Relaxed crystal structures

Ca8P5Se (I-4), relaxed in r2SCAN+rVV10:
{"group": "I-4", "cell": {"a": 8.708, "c": 8.702}, "sites": [["Ca", "8g", 0.0697, 0.1759, 0.3059], ["Ca", "8g", 0.0707, 0.3169, 0.939], ["P", "2a", 0, 0, 0], ["P", "8g", 0.1279, 0.2505, 0.6222], ["Se", "2c", 0, 0.5, 0.25]]}

Y3P2Se (P-3m1), relaxed in r2SCAN+rVV10:
{"group": "P-3m1", "cell": {"a": 4.015, "c": 9.912}, "sites": [["Y", "1a", 0, 0, 0], ["Y", "2d", "1/3", "2/3", 0.3152], ["P", "2d", "1/3", "2/3", 0.8348], ["Se", "1b", 0, 0, 0.5]]}

La8P4Se3 (C2/m), relaxed in r2SCAN+rVV10:
{"group": "C2/m", "cell": {"a": 12.054, "b": 12.087, "c": 8.519, "beta": 134.79}, "sites": [["La", "4g", 0, 0.2445, 0], ["La", "4h", 0, 0.2445, 0.5], ["La", "4i", 0.2375, 0, 0.486], ["La", "4i", 0.2429, 0, 0.9909], ["P", "2a", 0, 0, 0], ["P", "2c", 0, 0, 0.5], ["P", "4e", 0.25, 0.25, 0], ["Se", "2d", 0, 0.5, 0.5], ["Se", "4f", 0.25, 0.25, 0.5]]}

Cu2PSe3 (Imm2), relaxed in r2SCAN+rVV10:
{"group": "Imm2", "cell": {"a": 4.285, "b": 11.311, "c": 5.012}, "sites": [["Cu", "4d", 0, 0.3355, 0], ["P", "2a", 0, 0, 0.0061], ["Se", "2b", 0, 0.5, 0.3032], ["Se", "4d", 0, 0.1615, 0.2744]]}

Cu2PSe3 (P21/c), relaxed in r2SCAN+rVV10:
{"group": "P2_1/n", "cell": {"a": 6.558, "b": 7.027, "c": 11.217, "beta": 90.68}, "sites": [["Cu", "4e", 0.8423, 0.9884, 0.4323], ["Cu", "4e", 0.2195, 0.9667, 0.3409], ["P", "4e", -0.0006, 0.1589, 0.0008], ["Se", "4e", 0.3428, 0.2154, 0.0195], ["Se", "4e", 0.8247, 0.2372, 0.1587], ["Se", "4e", 0.8831, 0.2435, 0.8197]]}

Cu2PSe3 (Pnnm), relaxed in r2SCAN+rVV10:
{"group": "Pnnm", "cell": {"a": 7.015, "b": 6.439, "c": 11.099}, "sites": [["Cu", "8h", 0.351, 0.8831, 0.3504], ["P", "4g", 0.1527, 0.9366, 0], ["Se", "4g", 0.3352, 0.2167, 0], ["Se", "8h", 0.1753, 0.755, 0.1711]]}
